Relaxed point defects in Al2GeTe (I-42d)

Each is one defect in a periodic cell, named by the atoms that it adds and removes. Nearby atoms may have rearranged, and its site needn't be the most stable one. Unless it was free, the lattice is the bulk crystal's, which may come from another functional.

Zn in place of one Al atom (Al63Ge32Te32Zn, charge -1), relaxed in r2SCAN+rVV10:
128
Lattice="0 -11.9267 -11.9243 -11.9267 0 -11.9243 11.9267 0 -11.9243" pbc="T T T"
Te -2.966 -11.922 -32.795
Al -1.48 -10.147 -31.303
Te -5.957 -11.926 -29.812
Te 0.008 -11.924 -29.822
Ge -2.986 -8.945 -29.798
Al -4.218 -10.432 -28.311
Al 1.753 -10.44 -28.331
Al -1.746 -7.447 -28.32
Ge -8.94 -11.922 -26.81
Te 0.005 -8.945 -26.838
Ge -2.981 -5.962 -26.821
Al -7.471 -10.653 -25.313
Al -1.485 -10.687 -25.34
Al 4.483 -10.691 -25.34
Al -4.478 -7.196 -25.336
Al 1.491 -7.197 -25.343
Al -1.487 -4.72 -25.341
Te -2.98 -8.945 -23.851
Te 2.985 -8.945 -23.853
Ge -11.91 -11.909 -23.831
Ge -5.974 -11.925 -23.844
Ge 5.972 -11.924 -23.841
Te -8.946 -8.948 -23.839
Ge -5.958 -5.96 -23.833
Ge 0.006 -5.957 -23.844
Zn -10.742 -10.434 -22.355
Al -4.738 -10.432 -22.357
Al 1.239 -10.433 -22.356
Al 7.222 -10.432 -22.358
Al -7.212 -7.478 -22.387
Al -1.233 -7.453 -22.36
Al 4.736 -7.455 -22.358
Al -4.723 -4.465 -22.357
Al 1.243 -4.455 -22.362
Al -1.216 -1.484 -22.383
Te -8.951 -11.919 -20.888
Te 2.987 -11.925 -20.869
Ge -11.906 -8.962 -20.868
Ge -5.972 -8.943 -20.86
Ge 0.002 -8.943 -20.86
Ge 5.974 -8.946 -20.865
Te -8.935 -5.971 -20.869
Te -2.977 -5.962 -20.87
Te 2.987 -5.961 -20.873
Ge -5.957 -2.978 -20.855
Ge 0.009 -2.969 -20.863
Al -7.475 -10.217 -19.403
Al -1.493 -10.183 -19.373
Al 4.479 -10.177 -19.373
Al -10.451 -7.722 -19.38
Al -4.47 -7.714 -19.378
Al 1.5 -7.704 -19.375
Al 7.466 -7.703 -19.377
Al -7.457 -4.222 -19.379
Al -1.481 -4.211 -19.38
Al 4.476 -4.208 -19.378
Al -4.455 -1.733 -19.383
Al 1.528 -1.72 -19.402
Ge -8.934 -8.948 -17.893
Ge -2.978 -8.942 -17.876
Ge 2.986 -8.944 -17.878
Te -5.958 -5.963 -17.888
Te 0.005 -5.962 -17.89
Te 5.966 -5.961 -17.895
Ge -8.938 -2.98 -17.876
Ge -2.975 -2.98 -17.882
Ge 2.978 -2.979 -17.885
Al -4.22 -10.445 -16.401
Al 1.75 -10.437 -16.384
Al -7.708 -7.459 -16.399
Al -1.73 -7.458 -16.385
Al 4.224 -7.447 -16.391
Al -10.185 -4.476 -16.396
Al -4.211 -4.475 -16.393
Al 1.756 -4.475 -16.395
Al 7.711 -4.476 -16.397
Al -7.71 -1.478 -16.388
Al -1.73 -1.482 -16.403
Al 4.222 -1.492 -16.399
Te -5.956 -8.945 -14.909
Te 0.009 -8.947 -14.899
Te 5.968 -8.942 -14.907
Ge -8.936 -5.962 -14.903
Ge -2.974 -5.965 -14.897
Ge 2.982 -5.962 -14.897
Te -5.959 -2.98 -14.909
Te 0.006 -2.982 -14.909
Te 5.967 -2.983 -14.91
Ge -2.975 -0.003 -14.901
Ge 2.987 0 -14.901
Ge 8.941 0.001 -14.906
Al -1.474 -10.725 -13.41
Al -4.458 -7.211 -13.405
Al 1.526 -7.221 -13.39
Al -7.452 -4.72 -13.408
Al -1.474 -4.733 -13.408
Al 4.483 -4.732 -13.413
Al -10.463 -1.22 -13.408
Al -4.476 -1.229 -13.409
Al 1.494 -1.239 -13.414
Al 7.456 -1.24 -13.415
Te -2.963 -8.951 -11.929
Ge -5.955 -5.965 -11.925
Ge 0.012 -5.975 -11.919
Te -8.939 -2.97 -11.932
Te -2.977 -2.982 -11.929
Te 2.986 -2.983 -11.926
Te 8.942 -2.987 -11.928
Ge 0.002 -0.002 -11.917
Al -1.208 -7.471 -10.409
Al -4.722 -4.473 -10.431
Al 1.244 -4.483 -10.428
Al -7.214 -1.47 -10.404
Al -1.234 -1.498 -10.429
Al 4.734 -1.494 -10.434
Te -2.979 -5.962 -8.957
Ge -5.958 -2.981 -8.951
Ge 0.006 -2.987 -8.936
Te -2.98 0.001 -8.947
Al -1.493 -4.227 -7.453
Al -4.473 -1.749 -7.454
Al 1.496 -1.746 -7.448
Te 0.003 -5.959 -5.96
Ge -2.98 -2.984 -5.962
Te -5.961 -0.002 -5.967
Te 0.003 0.001 -5.964
Al -1.748 -1.492 -4.47
Te 0.002 -2.988 -2.995
